Relaxed structures: Fd-3m LaPt2(111) on P63/mmc BN(0001)

3 cells of LaPt2(111) on 16 of BN(0001), with [11-2] along [11-20]; the film is strained by +4.8% and +4.8% in the plane and −3.9% along its normal. The learned potential PET-MAD placed the film on the substrate, for up to three pairs of terminations. DFT then relaxed up to 6 Å on each side of the interface, with the rest of the substrate held and the rest of the film rigid, and the same atoms of each slab alone.

The interface (96 B, 18 La, 96 N and 36 Pt atoms), relaxed in r2SCAN+rVV10:
246
Lattice="10.0092 0 0 -5.0046 8.6682 0 0 0 44.8" pbc="T T F"
N 1.268 0.723 6.713
N 3.77 0.723 6.713
N 6.272 0.723 6.713
N 8.774 0.723 6.713
B 0.017 1.445 6.713
B 2.519 1.445 6.713
B 5.021 1.445 6.713
B 7.523 1.445 6.713
N 0.016 2.89 6.713
N 2.519 2.89 6.713
N 5.021 2.89 6.713
N 7.523 2.89 6.713
B -1.234 3.612 6.713
B 1.268 3.612 6.713
B 3.77 3.612 6.713
B 6.272 3.612 6.713
N -1.235 5.057 6.713
N 1.268 5.057 6.713
N 3.77 5.057 6.713
N 6.272 5.057 6.713
B -2.486 5.779 6.713
B 0.017 5.779 6.713
B 2.519 5.779 6.713
B 5.021 5.779 6.713
N -2.486 7.224 6.713
N 0.017 7.224 6.713
N 2.519 7.224 6.713
N 5.021 7.224 6.713
B -3.737 7.946 6.713
B -1.234 7.946 6.713
B 1.268 7.946 6.713
B 3.77 7.946 6.713
B 1.242 0.713 10.036
B 3.744 0.713 10.036
B 6.246 0.713 10.036
B 8.748 0.713 10.036
N -0.01 1.436 10.036
N 2.493 1.436 10.036
N 4.995 1.436 10.036
N 7.497 1.436 10.036
B -0.01 2.88 10.036
B 2.493 2.88 10.036
B 4.995 2.88 10.036
B 7.497 2.88 10.036
N -1.261 3.603 10.036
N 1.241 3.603 10.036
N 3.744 3.603 10.036
N 6.246 3.603 10.036
B -1.261 5.047 10.036
B 1.242 5.047 10.036
B 3.744 5.047 10.036
B 6.246 5.047 10.036
N -2.512 5.77 10.036
N -0.01 5.77 10.036
N 2.493 5.77 10.036
N 4.995 5.77 10.036
B -2.512 7.214 10.036
B -0.01 7.214 10.036
B 2.493 7.214 10.036
B 4.995 7.214 10.036
N -3.763 7.937 10.036
N -1.261 7.937 10.036
N 1.241 7.937 10.036
N 3.744 7.937 10.036
N 1.251 0.722 13.405
N 3.753 0.722 13.405
N 6.256 0.722 13.405
N 8.758 0.722 13.405
B 0 1.445 13.405
B 2.502 1.445 13.405
B 5.005 1.445 13.405
B 7.507 1.445 13.405
N 0 2.889 13.405
N 2.502 2.889 13.405
N 5.005 2.889 13.405
N 7.507 2.889 13.405
B -1.251 3.612 13.405
B 1.251 3.612 13.405
B 3.753 3.612 13.405
B 6.256 3.612 13.405
N -1.251 5.056 13.405
N 1.251 5.056 13.405
N 3.753 5.056 13.405
N 6.256 5.056 13.405
B -2.502 5.779 13.405
B 0 5.779 13.405
B 2.502 5.779 13.405
B 5.005 5.779 13.405
N -2.502 7.223 13.405
N 0 7.223 13.405
N 2.502 7.223 13.405
N 5.005 7.223 13.405
B -3.753 7.946 13.405
B -1.251 7.946 13.405
B 1.251 7.946 13.405
B 3.753 7.946 13.405
B 1.251 0.722 16.64
B 3.753 0.722 16.64
B 6.256 0.722 16.64
B 8.758 0.722 16.64
N 0 1.445 16.64
N 2.502 1.445 16.64
N 5.005 1.445 16.64
N 7.507 1.445 16.64
B 0 2.889 16.64
B 2.502 2.889 16.64
B 5.005 2.889 16.64
B 7.507 2.889 16.64
N -1.251 3.612 16.64
N 1.251 3.612 16.64
N 3.753 3.612 16.64
N 6.256 3.612 16.64
B -1.251 5.056 16.64
B 1.251 5.056 16.64
B 3.753 5.056 16.64
B 6.256 5.056 16.64
N -2.502 5.779 16.64
N 0 5.779 16.64
N 2.502 5.779 16.64
N 5.005 5.779 16.64
B -2.502 7.223 16.64
B 0 7.223 16.64
B 2.502 7.223 16.64
B 5.005 7.223 16.64
N -3.753 7.946 16.64
N -1.251 7.946 16.64
N 1.251 7.946 16.64
N 3.753 7.946 16.64
N 1.243 0.726 19.937
N 3.745 0.726 19.939
N 6.247 0.726 19.934
N 8.749 0.725 19.938
B -0.009 1.448 19.939
B 2.494 1.448 19.936
B 4.996 1.448 19.936
B 7.498 1.448 19.939
N -0.009 2.893 19.936
N 2.494 2.893 19.939
N 4.996 2.893 19.939
N 7.498 2.893 19.938
B -1.26 3.615 19.936
B 1.242 3.615 19.938
B 3.745 3.615 19.94
B 6.247 3.615 19.939
N -1.26 5.06 19.938
N 1.243 5.06 19.936
N 3.745 5.06 19.94
N 6.247 5.06 19.939
B -2.511 5.782 19.936
B -0.008 5.782 19.936
B 2.494 5.782 19.938
B 4.996 5.782 19.941
N -2.511 7.227 19.935
N -0.009 7.227 19.933
N 2.494 7.227 19.941
N 4.996 7.227 19.941
B -3.762 7.949 19.939
B -1.26 7.949 19.936
B 1.242 7.949 19.936
B 3.745 7.949 19.938
B 1.208 0.72 23.227
B 3.724 0.718 23.192
B 6.224 0.726 23.237
B 8.725 0.734 23.217
N -0.034 1.447 23.196
N 4.968 1.448 23.242
N 7.472 1.446 23.189
B -0.026 2.887 23.236
B 2.464 2.902 23.226
B 7.467 2.883 23.229
N 1.217 3.616 23.198
N 3.72 3.611 23.243
N 6.224 3.616 23.247
B -1.28 5.067 23.198
B 1.216 5.057 23.247
N -0.033 5.782 23.208
N 4.968 5.783 23.238
B -2.538 7.229 23.242
B -0.034 7.227 23.229
B 2.459 7.227 23.181
B 4.98 7.226 23.214
N -3.786 7.948 23.189
N -1.285 7.947 23.206
N 3.719 7.948 23.226
N 1.216 7.95 23.202
N 2.469 1.447 23.262
B 4.973 2.895 23.257
N -1.285 3.615 23.27
B 3.721 5.055 23.258
B 6.217 5.06 23.256
N -2.535 5.779 23.251
N 2.47 5.784 23.253
La 3.277 1.466 26.128
La -1.792 4.334 26.128
La 3.262 7.15 26.114
Pt 0.812 0.054 27.412
Pt 5.796 0.103 27.391
Pt 8.263 1.477 27.393
Pt 5.803 2.936 27.396
Pt 0.776 2.991 27.39
Pt 3.257 4.34 27.392
Pt 0.804 5.817 27.405
Pt 5.762 5.891 27.384
Pt -1.758 7.234 27.399
La 3.289 1.486 29.23
La -1.662 4.434 29.228
La 3.269 7.351 29.221
Pt -0.048 1.538 29.526
Pt 4.958 4.425 29.523
Pt -0.044 7.315 29.526
La 6.629 1.573 30
La 1.668 4.415 30.004
La -3.401 7.288 30.004
Pt 4.133 0.093 31.731
Pt 9.136 0.091 31.721
Pt 1.625 1.538 31.727
Pt -0.871 2.982 31.731
Pt 4.131 2.98 31.721
Pt 6.63 4.427 31.727
Pt -0.873 5.87 31.721
Pt 4.133 5.872 31.731
Pt 1.625 7.316 31.727
La 6.631 1.537 33.398
La 1.627 4.427 33.398
La -3.378 7.316 33.398
Pt 3.297 1.538 33.874
Pt -1.708 4.427 33.874
Pt 3.297 7.317 33.874
La -0.044 1.538 34.33
La 4.96 4.427 34.33
La -0.044 7.316 34.33
Pt 2.459 0.109 36.002
Pt 7.482 0.099 36
Pt 4.962 1.523 36.003
Pt 2.477 2.988 36
Pt 7.464 2.998 36.002
Pt -0.043 4.413 36.003
Pt -2.528 5.878 36
Pt 2.459 5.887 36.002
Pt 4.962 7.302 36.003
La -0.038 1.543 37.717
La 4.966 4.432 37.717
La -0.038 7.322 37.717
Pt 6.648 1.555 38.13
Pt 1.643 4.444 38.13
Pt -3.361 7.333 38.13

The strained slab of Fd-3m LaPt2(111) alone (18 La and 36 Pt atoms), relaxed in r2SCAN+rVV10:
54
Lattice="10.0092 0 0 -5.0046 8.6682 0 0 0 25.6" pbc="T T F"
La 3.191 2.292 6.577
La -0.99 4.706 6.577
La 9.129 0.064 7.126
Pt 1.63 0.34 8.217
Pt 8.11 2.374 8.217
Pt 5.505 2.929 8.162
Pt 0.846 3.057 8.211
Pt -1.595 7.027 8.164
Pt 3.25 4.493 8.338
Pt 0.887 5.856 8.338
Pt 6.238 0.107 8.375
Pt 5.606 6.249 8.374
La 3.654 1.462 9.918
La -1.934 4.688 9.919
La 3.153 7.051 9.989
Pt -0.12 1.381 10.247
Pt 4.992 4.421 10.403
Pt -0.045 7.329 10.404
La 6.863 1.505 10.896
La 1.482 4.15 10.915
La -3.502 7.488 10.895
Pt 4.132 0.069 12.582
Pt 9.135 0.067 12.571
Pt 1.624 1.514 12.578
Pt -0.872 2.958 12.582
Pt 4.13 2.957 12.571
Pt 6.629 4.403 12.578
Pt -0.874 5.846 12.571
Pt 4.132 5.848 12.582
Pt 1.624 7.292 12.578
La 6.63 1.513 14.249
La 1.626 4.403 14.249
La -3.379 7.292 14.249
Pt 3.296 1.514 14.724
Pt -1.709 4.403 14.724
Pt 3.296 7.293 14.724
La -0.045 1.514 15.18
La 4.959 4.403 15.18
La -0.045 7.292 15.18
Pt 2.458 0.085 16.853
Pt 7.481 0.075 16.85
Pt 4.961 1.5 16.853
Pt 2.476 2.965 16.85
Pt 7.463 2.974 16.853
Pt -0.044 4.389 16.853
Pt -2.529 5.854 16.85
Pt 2.458 5.863 16.853
Pt 4.961 7.278 16.853
La -0.039 1.519 18.567
La 4.965 4.409 18.567
La -0.039 7.298 18.567
Pt 6.647 1.531 18.98
Pt 1.642 4.42 18.98
Pt -3.362 7.309 18.98

The interface (96 B, 18 La, 96 N and 36 Pt atoms), relaxed in r2SCAN+rVV10:
246
Lattice="10.0092 0 0 -5.0046 8.6682 0 0 0 44.8" pbc="T T F"
N 1.268 0.723 7.037
N 3.77 0.723 7.037
N 6.272 0.723 7.037
N 8.774 0.723 7.037
B 0.017 1.445 7.037
B 2.519 1.445 7.037
B 5.021 1.445 7.037
B 7.523 1.445 7.037
N 0.016 2.89 7.037
N 2.519 2.89 7.037
N 5.021 2.89 7.037
N 7.523 2.89 7.037
B -1.234 3.612 7.037
B 1.268 3.612 7.037
B 3.77 3.612 7.037
B 6.272 3.612 7.037
N -1.235 5.057 7.037
N 1.268 5.057 7.037
N 3.77 5.057 7.037
N 6.272 5.057 7.037
B -2.486 5.779 7.037
B 0.017 5.779 7.037
B 2.519 5.779 7.037
B 5.021 5.779 7.037
N -2.486 7.224 7.037
N 0.017 7.224 7.037
N 2.519 7.224 7.037
N 5.021 7.224 7.037
B -3.737 7.946 7.037
B -1.234 7.946 7.037
B 1.268 7.946 7.037
B 3.77 7.946 7.037
B 1.242 0.713 10.36
B 3.744 0.713 10.36
B 6.246 0.713 10.36
B 8.748 0.713 10.36
N -0.01 1.436 10.36
N 2.493 1.436 10.36
N 4.995 1.436 10.36
N 7.497 1.436 10.36
B -0.01 2.88 10.36
B 2.493 2.88 10.36
B 4.995 2.88 10.36
B 7.497 2.88 10.36
N -1.261 3.603 10.36
N 1.241 3.603 10.36
N 3.744 3.603 10.36
N 6.246 3.603 10.36
B -1.261 5.047 10.36
B 1.242 5.047 10.36
B 3.744 5.047 10.36
B 6.246 5.047 10.36
N -2.512 5.77 10.36
N -0.01 5.77 10.36
N 2.493 5.77 10.36
N 4.995 5.77 10.36
B -2.512 7.214 10.36
B -0.01 7.214 10.36
B 2.493 7.214 10.36
B 4.995 7.214 10.36
N -3.763 7.937 10.36
N -1.261 7.937 10.36
N 1.241 7.937 10.36
N 3.744 7.937 10.36
N 1.251 0.722 13.729
N 3.753 0.722 13.729
N 6.256 0.722 13.729
N 8.758 0.722 13.729
B 0 1.445 13.729
B 2.502 1.445 13.729
B 5.005 1.445 13.729
B 7.507 1.445 13.729
N 0 2.889 13.729
N 2.502 2.889 13.729
N 5.005 2.889 13.729
N 7.507 2.889 13.729
B -1.251 3.612 13.729
B 1.251 3.612 13.729
B 3.753 3.612 13.729
B 6.256 3.612 13.729
N -1.251 5.056 13.729
N 1.251 5.056 13.729
N 3.753 5.056 13.729
N 6.256 5.056 13.729
B -2.502 5.779 13.729
B 0 5.779 13.729
B 2.502 5.779 13.729
B 5.005 5.779 13.729
N -2.502 7.223 13.729
N 0 7.223 13.729
N 2.502 7.223 13.729
N 5.005 7.223 13.729
B -3.753 7.946 13.729
B -1.251 7.946 13.729
B 1.251 7.946 13.729
B 3.753 7.946 13.729
B 1.251 0.722 16.964
B 3.753 0.722 16.964
B 6.256 0.722 16.964
B 8.758 0.722 16.964
N 0 1.445 16.964
N 2.502 1.445 16.964
N 5.005 1.445 16.964
N 7.507 1.445 16.964
B 0 2.889 16.964
B 2.502 2.889 16.964
B 5.005 2.889 16.964
B 7.507 2.889 16.964
N -1.251 3.612 16.964
N 1.251 3.612 16.964
N 3.753 3.612 16.964
N 6.256 3.612 16.964
B -1.251 5.056 16.964
B 1.251 5.056 16.964
B 3.753 5.056 16.964
B 6.256 5.056 16.964
N -2.502 5.779 16.964
N 0 5.779 16.964
N 2.502 5.779 16.964
N 5.005 5.779 16.964
B -2.502 7.223 16.964
B 0 7.223 16.964
B 2.502 7.223 16.964
B 5.005 7.223 16.964
N -3.753 7.946 16.964
N -1.251 7.946 16.964
N 1.251 7.946 16.964
N 3.753 7.946 16.964
N 1.264 0.717 20.255
N 3.766 0.717 20.259
N 6.268 0.718 20.259
N 8.771 0.717 20.254
B 0.013 1.439 20.254
B 2.515 1.44 20.26
B 5.017 1.44 20.257
B 7.52 1.44 20.254
N 0.013 2.884 20.258
N 2.514 2.884 20.261
N 5.017 2.884 20.26
N 7.52 2.884 20.253
B -1.238 3.607 20.255
B 1.264 3.607 20.257
B 3.766 3.606 20.261
B 6.269 3.606 20.259
N -1.239 5.051 20.257
N 1.264 5.051 20.259
N 3.767 5.051 20.262
N 6.268 5.051 20.26
B -2.49 5.773 20.258
B 0.013 5.773 20.258
B 2.515 5.774 20.26
B 5.017 5.774 20.258
N -2.489 7.218 20.259
N 0.013 7.218 20.258
N 2.514 7.218 20.255
N 5.017 7.219 20.26
B -3.74 7.941 20.256
B -1.238 7.941 20.258
B 1.264 7.941 20.256
B 3.765 7.94 20.255
B 1.269 0.714 23.546
B 6.277 0.712 23.521
B 8.773 0.712 23.51
N 0.015 1.435 23.515
N 2.516 1.436 23.491
N 7.522 1.434 23.508
B 0.011 2.875 23.517
B 7.52 2.881 23.537
N -1.232 3.601 23.527
N 6.27 3.598 23.49
B -1.238 5.047 23.548
N -2.491 5.772 23.542
N 0.013 5.765 23.527
N 2.52 5.769 23.501
B -2.483 7.215 23.549
B 0.014 7.209 23.541
B 5.017 7.219 23.528
N -3.74 7.933 23.542
N -1.231 7.937 23.532
N 1.264 7.939 23.547
N 3.769 7.936 23.514
B 3.757 0.712 23.556
N 5.021 1.432 23.618
B 2.522 2.873 23.579
B 5.023 2.885 23.577
N 1.265 3.601 23.625
N 3.769 3.602 23.595
B 3.761 5.047 23.585
B 6.277 5.036 23.557
B 1.27 5.056 23.563
N 5.022 5.77 23.626
B 2.518 7.209 23.552
La 5.277 0.313 26.601
La 5.851 6.451 26.622
La 0.32 3.763 26.655
Pt 2.36 0.402 27.116
Pt 7.323 3.891 27.115
Pt 1.799 6.411 27.11
La 8.768 0.579 27.837
La 3.837 3.514 27.798
La -1.167 6.385 28.175
Pt 1.316 2.103 29.14
Pt 6.308 2.075 29.082
Pt 3.85 6.414 29.113
Pt 3.841 0.686 29.395
Pt -1.173 3.449 29.371
Pt 1.387 4.932 29.372
Pt 6.261 4.953 29.397
Pt -3.738 7.898 29.351
Pt 1.363 7.907 29.384
La 8.83 0.65 31.101
La 3.823 3.533 31.09
La -1.187 6.423 31.238
Pt 5.559 0.755 31.479
Pt 0.532 3.468 31.483
Pt 5.397 6.446 31.479
La 2.157 0.654 31.961
La 7.162 3.543 31.961
La 2.157 6.432 31.961
Pt 7.162 0.652 33.641
Pt -0.341 2.095 33.635
Pt 4.665 2.097 33.645
Pt 2.157 3.542 33.641
Pt -0.339 4.986 33.645
Pt 4.663 4.984 33.635
Pt -2.847 6.431 33.641
Pt -0.341 7.874 33.635
Pt 4.665 7.876 33.645
La 2.153 0.664 35.288
La 7.158 3.554 35.288
La 2.154 6.443 35.288
Pt 8.832 0.656 35.75
Pt 3.827 3.545 35.75
Pt -1.177 6.434 35.75
La 5.488 0.669 37.012
La 0.484 3.559 37.012
La 5.488 6.448 37.012
Pt 0.546 0.669 37.801
Pt 2.958 2.059 37.799
Pt 7.969 2.161 37.793
Pt 5.551 3.558 37.801
Pt -2.046 4.949 37.799
Pt 2.964 5.05 37.793
Pt 0.546 6.447 37.801
Pt 2.958 7.838 37.799
Pt -2.04 7.939 37.793

The strained slab of Fd-3m LaPt2(111) alone (18 La and 36 Pt atoms), relaxed in r2SCAN+rVV10:
54
Lattice="10.0092 0 0 -5.0046 8.6682 0 0 0 25.6" pbc="T T F"
La 0.637 4.138 7.307
La 5.901 6.875 7.305
La 6.994 3.291 7.439
La -0.235 8.103 7.52
Pt 2.009 0.798 7.774
Pt 2.326 6.394 7.774
Pt -1.655 5.646 8.009
La 8.755 0.482 8.489
La 3.683 3.408 8.489
Pt 6.206 1.921 9.742
Pt -1.197 3.362 9.8
Pt 6.151 4.899 9.801
Pt 3.736 0.649 10.014
Pt 1.302 2.161 10.007
Pt 1.431 4.961 9.998
Pt 3.862 6.463 10.007
Pt 1.335 7.814 10.014
Pt -3.787 7.973 9.997
La -1.25 6.343 11.141
La 8.806 0.702 11.705
La 3.853 3.562 11.705
Pt 5.483 0.67 12.123
Pt 0.405 3.602 12.118
Pt 5.557 6.407 12.118
La 2.145 0.665 12.569
La 7.15 3.554 12.569
La 2.145 6.444 12.569
Pt 7.15 0.664 14.249
Pt -0.353 2.107 14.243
Pt 2.145 3.553 14.249
Pt 4.651 4.996 14.243
Pt -2.859 6.442 14.249
Pt -0.353 7.885 14.243
Pt 4.653 2.108 14.253
Pt -0.351 4.998 14.253
Pt 4.653 7.887 14.253
La 2.142 0.676 15.896
La 7.146 3.565 15.896
La 2.142 6.455 15.896
Pt 8.82 0.667 16.358
Pt 3.815 3.557 16.358
Pt -1.189 6.446 16.358
La 5.476 0.681 17.62
La 0.472 3.57 17.62
La 5.476 6.46 17.62
Pt 0.534 0.68 18.409
Pt 2.946 2.071 18.407
Pt 7.957 2.172 18.401
Pt 5.539 3.57 18.409
Pt -2.058 4.96 18.407
Pt 2.952 5.062 18.401
Pt 0.534 6.459 18.409
Pt 2.946 7.85 18.407
Pt -2.052 7.951 18.401

The strained slab of Fd-3m LaPt2(111) alone (18 La and 36 Pt atoms), relaxed in r2SCAN+rVV10:
54
Lattice="10.0092 0 0 -5.0046 8.6682 0 0 0 25.6" pbc="T T F"
La 2.907 6.487 6.622
La 3.918 2.409 6.716
La -1.136 5.333 6.716
Pt 5.354 4.873 6.906
Pt 0.28 7.803 6.907
Pt 1.514 4.081 7.185
Pt -0.413 0.741 9.117
Pt 4.636 0.725 9.057
Pt 2.011 2.151 9.078
Pt -0.406 3.548 9.077
Pt 7.054 5.109 9.057
Pt 4.576 6.453 9.093
Pt 2.037 7.917 9.091
Pt 4.651 3.652 9.211
Pt -0.428 6.585 9.213
La 7.133 2.156 10.089
La -2.962 7.984 10.106
La 2.06 5.026 10.252
Pt 3.722 2.109 11.181
Pt -1.3 5.008 11.181
Pt 3.713 7.892 11.174
La 0.365 2.098 11.687
La 5.457 5.044 11.724
La 0.388 7.979 11.724
Pt 2.89 0.68 13.3
Pt 7.897 0.682 13.311
Pt 5.389 2.127 13.307
Pt 2.892 3.571 13.311
Pt 7.895 3.57 13.3
Pt 0.384 5.016 13.307
Pt -2.112 6.461 13.311
Pt 2.89 6.459 13.3
Pt 5.389 7.905 13.307
La 0.381 2.133 14.991
La 5.386 5.023 14.991
La 0.382 7.912 14.991
Pt 7.062 2.131 15.478
Pt 2.057 5.02 15.478
Pt -2.948 7.909 15.478
La 3.716 2.135 15.821
La -1.288 5.024 15.821
La 3.716 7.914 15.821
Pt 1.201 0.722 17.599
Pt 6.212 0.656 17.605
Pt 8.767 2.135 17.603
Pt 1.208 3.545 17.605
Pt 6.206 3.612 17.599
Pt 3.762 5.024 17.603
Pt 6.212 6.434 17.605
Pt 1.201 6.501 17.599
Pt -1.242 7.914 17.603
La 3.711 2.157 18.984
La -1.293 5.046 18.984
La 3.711 7.936 18.984
